Relaxed structures: amorphous As27Ge13Se52S8

A learned potential made each cell by melting and quenching, and DFT then relaxed it at 0 K.

A cell of the glass, with its volume free (As26Ge13S8Se51), relaxed in r2SCAN+rVV10:
98
Lattice="14.1239 0 0 0 14.1239 0 0 0 14.1239" pbc="T T T"
Ge 5.492 4.555 0.058
Se 12.487 7.718 0.343
Ge 0.422 13.515 0.349
Se 8.267 11.3 0.572
As 10.18 8.184 0.794
As 9.994 2.604 0.853
Se 6.057 8.288 0.933
Se 10.772 0.327 0.988
As 5.935 10.768 1.032
Se 0.306 1.656 1.078
Se 9.135 6.017 1.479
Se 1.042 5.421 1.672
As 2.377 7.417 1.966
Se 14.063 11.892 1.967
Se 11.77 3.515 2.216
As 2.392 1.984 2.321
Se 5.725 5.004 2.34
Se 3.144 13.844 2.653
As 6.728 2.823 2.903
As 13.423 6.502 2.938
Se 7.621 14.004 2.89
Se 0.595 8.543 3.159
As 9.973 0.315 3.289
As 10.554 5.276 3.294
Se 7.64 10.032 3.674
As 1.331 12.749 3.76
Se 10.778 12.253 3.984
As 13.913 0.579 4.185
Se 3.994 9.237 4.2
Se 8.633 4.017 4.432
Se 1.436 2.306 4.492
S 5.336 2.442 4.497
Se 11.744 8.827 4.503
As 4.228 6.844 4.621
Se 4.987 12.24 5.007
Ge 8.775 11.61 5.12
Se 13.898 5.574 5.182
Ge 7.037 13.416 5.168
As 5.875 10.008 5.422
As 9.523 8.291 5.485
Se 6.449 6.859 5.551
Se 11.841 3.082 5.719
As 9.567 2.338 6.01
Ge 12.513 7.242 6.136
As 6.65 1.34 6.547
As 2.597 7.127 6.54
Se 13.837 13.947 6.491
Se 10.417 6.586 6.995
Se 9.3 10.202 6.982
Se 1.83 10.841 7.091
As 13.537 10.466 7.196
Se 4.381 1.022 7.293
As 13.144 1.933 7.439
Se 2.358 4.833 7.394
As 5.69 6.096 7.753
Se 8.872 3.682 7.913
Se 13.712 8.188 7.946
Se 4.147 7.914 8.168
Se 7.619 0.121 8.674
Se 11.393 0.968 8.769
Se 4.962 11.553 8.941
Ge 2.608 11.623 9.149
Ge 5.359 13.904 9.069
Se 7.471 6.881 9.222
Se 12.608 11.468 9.24
Ge 10.624 3.13 9.405
S 12.307 4.659 9.373
As 2.584 5.269 9.745
Se 1.641 13.734 9.675
As 11.459 9.463 9.963
Se 1.646 3.08 10.294
Se 4.797 4.364 10.276
Se 8.472 11.23 10.745
Ge 13.696 3.927 11.018
Ge 6.031 6.262 11.015
S 1.986 10.541 11.013
Se 4.505 0.518 11.166
Se 9.299 3.369 11.313
Se 13.317 8.749 11.286
S 4.943 8.172 11.422
Ge 1.3 12.556 11.726
As 6.417 1.726 11.926
As 10.317 10.419 12.017
Se 12.628 2.183 12.231
As 12.285 6.797 12.218
S 0.129 5.636 12.324
Se 9.396 8.217 12.607
Se 13.228 12.807 12.601
S 7.965 0.261 12.686
Ge 7.421 12.197 12.663
Se 7.271 5.47 12.891
As 11.005 3.757 13
Se 5.196 11.525 12.95
Ge 4.316 7.797 13.524
S 2.428 13.211 13.537
S 3.616 5.643 13.639
Se 5.205 2.207 14.026
Se 2.263 8.831 14.084

A cell of the glass, with its volume free (As28Ge13S8Se53), relaxed in r2SCAN+rVV10:
102
Lattice="14.5533 0 0 0 14.5533 0 0 0 14.5533" pbc="T T T"
As 8.785 4.28 0.036
As 0.187 12.902 0.009
As 1.805 4.939 0.069
Ge 11.483 8.53 0.066
As 14.267 10.439 0.345
Se 13.443 7.244 0.432
Se 2.93 8.665 0.42
S 6.787 8.883 0.472
Se 5.231 5.574 0.655
Se 11.921 10.714 0.834
As 2.988 2.895 0.906
Se 2.541 12.958 0.961
Se 7.09 12.615 1.07
As 11.855 5.667 1.34
Ge 4.964 7.855 1.31
Se 10.01 7.249 1.44
Se 9.919 3.065 1.832
Ge 7.063 10.457 2.04
Se 10.652 13.707 1.95
Se 6.238 2.299 2.153
Se 0.775 5.357 2.2
Se 0.739 10.337 2.551
S 14.535 0.036 2.671
As 8.363 13.852 2.69
Ge 5.491 4.48 2.761
As 1.852 3.351 3.095
Se 9.065 10.091 3.229
As 1.872 13.423 3.228
Se 3.742 0.486 3.394
Ge 8.114 3.095 3.368
Se 5.085 10.391 3.393
S 4.938 8.179 3.524
Se 12.857 2.747 3.572
S 7.321 5.136 3.902
As 13.458 9.989 4.065
Se 3.64 4.637 4.182
Se 12.252 6.645 4.383
As 8.672 12.112 4.532
As 13.404 0.58 4.609
As 14.429 7.772 4.827
S 10.764 12.793 4.977
Se 9.07 1.807 5.113
Ge 12.833 4.493 5.195
Se 0.108 11.347 5.635
As 4.093 0.448 5.809
Se 0.875 0.653 5.973
Se 6.164 13.7 5.989
Se 0.489 4.546 6.087
Se 5.271 2.535 6.31
Ge 7.224 1.222 6.508
Se 5.321 7.954 7.036
S 14.54 8.092 7.029
Se 11.617 9.745 6.96
Se 11.487 4.149 7.104
Ge 10.926 12.028 7.106
Ge 0.152 2.496 7.24
Se 12.351 1.997 7.389
As 7.318 10.477 7.508
Se 7.869 4.912 7.571
As 13.873 10.222 7.602
Se 2.933 5.933 7.776
Se 8.837 8.704 8.097
Ge 7.155 7.064 8.241
S 12.438 13.235 8.155
Se 8.858 12.302 8.25
Se 2.695 9.828 8.527
Se 8.157 1.387 8.682
As 3.93 7.74 8.989
Se 1.534 2.493 9.142
As 5.915 0.918 9.543
Ge 1.642 4.861 9.458
Se 6.425 10.615 9.784
Ge 10.706 13.871 9.758
Se 3.21 13.264 9.854
As 8.105 4.606 9.965
Se 14.108 5.83 9.972
Ge 4.104 11.041 9.991
Se 10.241 5.883 10.233
Se 5.353 3.075 10.504
Se 6.599 6.491 10.496
Se 11.375 1.426 10.826
Se 11.227 12.13 11.45
Se 2.806 5.235 11.485
Se 6.518 0.079 11.739
Se 1.251 8.599 11.808
As 0.67 6.255 12.107
Se 0.786 12.627 12.236
Se 2.687 1.376 12.297
As 3.035 13.52 12.284
As 13.076 0.891 12.383
As 9.661 6.63 12.409
S 10.965 8.455 12.42
Se 4.201 10.625 12.362
As 3.477 8.348 12.63
As 5.985 2.23 12.717
Se 8.405 2.706 12.817
As 12.201 13.284 13.22
Se 0.12 3.535 13.56
Se 10.99 4.77 13.594
As 10.384 0.052 14.306
As 1.263 1.515 14.262
Se 12.148 1.689 14.506

A cell of the glass, with its volume free (As26Ge13S8Se51), relaxed in r2SCAN+rVV10:
98
Lattice="14.1749 0 0 0 14.1749 0 0 0 14.1749" pbc="T T T"
Se 6.102 12.367 0.035
As 3.658 0.714 0.242
Se 1.977 2.459 0.164
Ge 8.424 12.141 0.35
Ge 10.499 0.793 0.436
Se 1.621 6.796 0.414
As 5.711 4.909 0.48
As 5.205 8.761 0.487
Ge 9.1 3.478 1.04
Se 12.538 13.866 0.973
Se 5.525 1.831 1.3
As 8.936 7.023 1.349
Se 6.427 7.066 1.706
Se 12.596 9.938 1.836
Ge 10.235 10.121 1.766
Se 2.888 13.347 1.913
Se 13.915 4.354 2.09
Ge 4.973 12.132 2.142
Se 9.063 1.421 2.231
Se 4.269 9.823 2.362
S 9.357 12.108 2.391
As 1.642 2.88 2.492
Se 9.353 5.104 2.72
Se 12.991 1.006 2.867
Se 3.225 4.694 2.969
Se 9.281 8.495 3.21
Ge 5.516 1.278 3.605
Se 6.284 13.211 3.854
As 0.177 5.133 4.341
As 12.298 13.39 4.339
S 7.092 2.654 4.473
Se 12.249 6.349 4.479
As 6.03 4.645 4.552
Se 1.413 8.412 4.647
Se 0.37 12.643 4.769
Se 3.625 1.588 4.972
S 13.818 3.119 5.307
As 3.697 3.961 5.261
Se 5.033 7.612 5.49
Se 3.689 11.393 5.527
Se 11.902 10.524 5.829
S 8.289 0.25 5.919
Ge 3.255 9.124 5.98
Se 7.455 10.806 6.112
Se 11.788 0.345 6.466
Se 7.336 5.244 6.542
S 10.054 7.512 6.724
As 13.987 11.409 6.732
As 11.833 6.155 6.845
As 0.374 7.819 6.775
As 9.115 12.537 6.87
As 5.566 11.994 7.004
Ge 0.125 3.641 7.429
Se 10.636 4.101 7.356
As 6.41 7.298 7.451
Se 1.347 5.702 7.564
Ge 11.004 9.329 7.661
As 7.923 1.264 7.935
As 13.464 13.573 7.9
Se 1.867 2.128 8.104
Se 2.194 8.8 8.061
Se 5.563 1.133 8.335
As 5.13 3.504 8.415
Se 2.532 12.912 8.679
As 12.294 3.16 8.808
Se 5.342 10.378 8.78
Se 9.202 10.053 9.032
Se 8.306 13.305 9.006
Se 4.656 6.677 9.107
Se 12.542 8.78 9.365
S 12.069 12.727 9.479
As 2.986 3.467 9.776
As 3.263 10.963 9.921
As 9.273 6.78 9.952
Se 6.788 3.756 10.181
As 12.485 5.218 10.223
As 10.512 8.842 10.729
Ge 6.044 5.886 10.866
As 13.731 11.96 10.852
Ge 2.502 13.928 10.864
Se 1.519 7.53 11.068
Se 3.679 1.75 11.322
Se 10.326 5.031 11.261
Se 7.664 7.422 11.641
Se 3.948 12.318 11.831
Se 0.334 14.09 11.766
Se 13.816 4.308 12.034
Se 12.012 11.446 12.471
Se 4.5 5.649 12.683
Ge 0.194 6.514 12.711
S 12.449 7.687 13.016
Se 9.256 13.76 12.988
As 2.622 8.443 13.101
Se 1.243 10.415 13.586
S 7.621 4.21 13.654
Ge 13.168 9.736 13.697
Se 10.951 2.983 13.806
Se 9.176 9.961 13.825

A cell of the glass, with its volume free (As28Ge13S8Se53), relaxed in r2SCAN+rVV10:
102
Lattice="14.4325 0 0 0 14.4325 0 0 0 14.4325" pbc="T T T"
As 2.435 6.461 0.001
As 10.743 4.506 0.121
As 6.833 2.318 0.165
Se 8.009 9.39 0.295
Ge 6.302 13.441 0.423
Se 1.109 4.494 0.483
Se 2.136 10.281 0.6
Se 8.909 5.843 0.94
Se 0.587 0.442 1.086
Se 13.676 7.955 1.2
As 5.068 0.977 1.32
As 9.833 12.297 1.398
Se 11.691 0.928 1.797
S 8.37 2.234 1.807
Ge 14.149 5.752 1.932
Se 5.013 9.431 2.146
Se 12.034 4.725 2.226
Se 7.618 12.79 2.275
As 0.905 9.216 2.414
Ge 7.943 4.342 2.518
As 7.295 8.588 2.479
Se 10.39 10.2 2.509
Se 5.611 4.792 2.686
Se 13.891 11.029 2.921
Se 2.878 12.6 3.235
As 11.209 13.433 3.16
Ge 1.467 0.081 3.268
As 13.169 1.958 3.446
Se 2.757 2.01 4.02
Se 0.947 5.613 3.954
As 8.465 10.307 3.965
Se 9.475 14.238 4.643
Se 14.01 14.408 4.678
Se 8.471 4.522 4.797
Se 12.403 8.116 4.803
Se 11.55 2.707 5.032
As 6.043 4.672 5.108
As 13.744 10.171 5.213
As 5.152 14.314 5.234
Ge 13.989 6.615 5.627
Se 5.631 7.032 5.637
Se 8.884 8.603 5.587
As 3.092 12.962 5.613
Se 12.025 11.493 6.023
Se 6.822 12.853 6.064
As 11.086 0.659 6.238
Se 3.789 10.756 6.177
Ge 2.94 2.123 6.425
Se 2.925 4.499 6.572
Se 13.036 4.885 6.963
S 4.908 1.244 7.068
As 10.456 9.49 7.224
S 0.817 7.577 7.267
As 5.891 11.006 7.295
Se 9.327 1.558 7.643
Se 9.113 11.437 7.778
Se 1.272 1.294 7.866
Ge 5.929 6.866 8.012
S 6.887 4.85 8.235
Se 0.315 12.593 8.518
Ge 14.193 6.119 8.598
As 2.448 13.742 8.589
S 12.824 2.247 8.935
Ge 3.009 4.905 8.912
Se 9.335 7.842 8.915
Se 7.146 8.498 9.246
Se 3.918 7.041 9.305
Ge 10.658 2.461 9.416
Se 5.167 11.981 9.432
Se 10.136 4.74 9.814
As 10.204 12.287 9.75
As 7.083 13.365 9.792
S 1.027 4.804 9.902
As 0.273 10.613 9.941
Se 4.075 3.252 10.245
Se 12.762 7.203 10.165
Ge 6.223 4.229 10.29
Se 11.289 10.285 10.411
Se 7.634 2.303 10.513
As 12.924 0.672 10.595
Se 3.007 14.304 10.894
As 12.126 5.1 11.194
As 6.125 0.673 11.397
Se 2.152 10.822 11.437
Se 8.363 12.066 11.35
Se 10.738 1.256 11.475
As 13.005 11.613 11.472
Se 7.186 5.599 11.986
As 1.014 13.931 12.169
Se 14.373 1.656 12.259
Se 1.261 7.201 12.463
Se 4.783 8.624 12.617
Se 11.394 6.347 13.144
Ge 1.059 9.472 13.084
Se 7.732 0.324 13.302
Se 13.192 10.04 13.27
S 4.005 5.17 13.428
S 5.304 11.956 13.515
As 5.729 6.611 13.612
Se 3.722 1.433 13.822
As 2.367 13.909 14.258
Ge 5.735 9.895 14.375

A cell of the glass, with its volume free (As26Ge13S8Se51), relaxed in r2SCAN+rVV10:
98
Lattice="14.3019 0 0 0 14.3019 0 0 0 14.3019" pbc="T T T"
Se 9.661 6.89 0.033
Se 3.04 0.616 0.224
Se 10.781 2.636 0.443
Se 5.535 12.073 0.688
As 7.91 8.413 0.829
As 3.168 12.545 0.814
Se 7.434 1.238 1.235
Se 13.065 6.652 1.376
Se 9.618 9.919 1.682
Se 13.45 10.347 1.937
Se 12.428 3.151 2.026
Se 5.491 3.876 2.088
Ge 5.369 6.254 2.091
As 9.507 1.78 2.324
As 0.063 8.16 2.747
Se 1.985 2.547 2.939
Se 11.984 13.543 2.864
Se 7.225 7.456 2.967
Se 3.832 9.731 2.962
Ge 5.282 11.607 2.991
As 11.345 6.799 3.064
Se 8.983 3.99 3.201
Se 3.358 6.443 3.393
Ge 3.653 4.088 3.581
As 11.251 4.38 3.825
Ge 12.528 11.432 3.783
Se 7.292 11.042 4.013
Se 4.212 13.486 3.962
As 6.195 0.538 4.333
As 0.105 3.135 4.353
As 8.143 13.263 4.426
As 2.072 10.304 4.572
As 11.868 0.793 4.715
Se 13.136 7.438 4.659
Se 10.61 10.522 4.89
S 14.07 1.08 5.217
S 4.605 3.459 5.518
S 13.828 11.604 5.614
Se 1.983 8.313 5.963
Se 1.094 4.419 6.147
Se 5.527 6.727 6.448
Se 3.073 11.537 6.41
As 5.353 9.096 6.596
Ge 11.81 11.633 6.609
Se 8.435 1.224 6.672
As 5.994 1.018 6.803
Se 11.348 13.969 6.83
Se 2.614 0.62 6.914
Ge 2.874 3.01 6.859
As 8.369 13.118 6.919
Se 7.85 4.525 7.25
Se 7.609 9.632 7.229
S 11.417 6.707 7.487
Se 6.048 13.103 7.611
As 2.087 9.827 7.855
Se 11.166 3.148 8.085
As 12.773 8.399 8.183
As 6.629 6.178 8.505
Se 11.526 10.48 8.636
As 4.214 8.888 8.822
S 3.544 3.656 8.892
As 8.308 8.069 8.877
Ge 1.514 0.516 9.045
Ge 9.091 3.681 9.059
Se 0.338 12.728 9.127
Se 14.226 2.282 9.161
As 11.851 5.226 9.208
Se 1.004 6.226 9.22
Ge 1.496 3.936 9.783
Se 4.458 11.001 9.891
S 8.333 1.932 10.233
Se 7.991 11.97 10.217
Se 12.418 8.014 10.538
Se 9.821 5.376 10.559
Se 3.229 0.648 10.667
Se 11.111 13.476 10.691
Se 6.846 8.349 10.813
As 6.313 2.546 11.014
As 0.03 9.428 11.011
Se 4.177 6.462 11.214
Ge 13.352 12.879 11.164
As 6.366 10.622 11.391
Ge 1.829 6.382 11.475
Ge 9.638 11.979 11.928
Se 1.337 4.141 12.148
Se 9.734 9.65 12.235
Se 6.237 0.569 12.396
S 13.398 10.965 12.366
Se 6.963 4.426 12.477
Se 14.109 0.246 12.637
Ge 2.122 14.032 12.556
Se 0.965 8.14 12.836
Se 2.73 11.777 12.852
As 4.696 5.062 13.128
As 8.422 0.855 13.385
Se 8.977 12.893 14.006
As 10.978 8.939 14.226
S 5.181 6.963 14.276

A cell of the glass, with its volume free (As28Ge13S8Se53), relaxed in r2SCAN+rVV10:
102
Lattice="14.4686 0 0 0 14.4686 0 0 0 14.4686" pbc="T T T"
As 6.479 12.769 0.096
As 8.085 4.684 0.311
As 12.702 10.084 0.339
Se 8.869 12.64 0.525
Se 9.294 2.638 0.626
Se 5.252 3.084 0.661
Se 13.31 4.74 0.668
Se 3.365 11.169 1.291
Se 0.723 0.094 1.429
Ge 11.278 5.793 1.397
As 3.784 4.388 2.099
As 5.631 11.541 2.074
Se 5.862 13.939 2.076
Se 5.624 5.831 2.62
Se 11.794 7.711 2.685
As 11.804 13.111 2.927
Se 11.754 1.045 2.992
S 10.408 4.609 3.067
Ge 14.103 1.207 3.212
Se 0.268 11.053 3.186
As 2.362 12.228 3.234
Se 0.271 3.476 3.55
S 2.283 7.087 3.532
As 4.465 7.751 3.586
As 9.871 10.509 3.681
Se 3.93 2.705 3.856
As 10.542 6.51 4.366
Se 9.867 12.833 4.353
Se 7.802 9.662 4.634
As 13.446 12.425 4.758
Se 3.165 10.758 4.983
Se 0.271 14.371 5.111
As 1.946 2.824 5.163
Se 11.243 9.555 5.518
Se 7.364 0.787 5.7
Se 12.325 5.815 5.843
Ge 2.474 6.845 5.755
S 4.661 7.315 5.827
As 4.99 12.036 5.868
Se 10.144 2.917 5.973
As 7.707 3.147 6.233
Se 3.656 14.001 6.325
Se 1.817 4.759 6.627
Ge 9.136 9.278 6.583
Ge 5.514 0.712 7.14
Se 1.264 8.371 7.117
Se 4.72 2.965 7.232
Se 13.544 2.683 7.343
Se 8.816 7.09 7.488
Ge 11.087 6.415 7.79
Se 4.768 10.691 7.877
Se 8.488 11.141 7.879
Ge 11.251 2.78 8.059
As 14.269 6.75 8.16
Se 7.897 3.239 8.636
Se 11.948 11.72 8.632
S 14.368 13.796 8.699
Se 12.381 8.117 8.797
Se 10.377 0.772 9.075
Ge 14.406 1.523 9.209
Se 6.434 14.289 9.181
Se 5.167 5.869 9.329
As 5.611 3.473 9.419
Se 11.087 4.689 9.442
Ge 5.152 12.322 9.568
Se 2.127 2.22 9.736
Ge 9.953 10.914 9.749
Se 2.869 12.805 9.952
As 6.3 8.933 10.247
As 13.311 12.642 10.313
As 0.949 6.868 10.377
As 3.85 8.599 10.604
Se 9.941 8.927 10.832
As 11.787 0.212 10.925
Se 0.267 9.107 10.892
S 13.172 1.986 11.008
Ge 2.734 0.377 11.166
Se 8.338 6.034 11.195
Se 9.459 12.755 11.219
Se 6.373 11.142 11.251
Se 13.822 5.442 11.517
As 4.064 6.25 11.474
Se 8.359 2.406 11.735
Se 4.726 1.058 12.258
As 7.304 7.926 12.31
As 7.091 4.342 12.418
Se 3.662 9.852 12.657
Se 1.08 14.039 12.664
Ge 1.419 9.217 12.95
As 10.379 2.842 12.977
S 5.522 6.754 13.147
As 9.544 11.198 13.135
Se 11.014 0.51 13.177
Se 12.298 8.174 13.365
S 11.783 11.591 13.355
Ge 13.936 6.463 13.637
Se 1.906 3.037 13.831
As 0.12 1.426 13.948
Se 9.86 6.134 13.992
S 1.492 7.268 14.096
Se 0.427 10.944 14.212
As 3.615 1.436 14.418
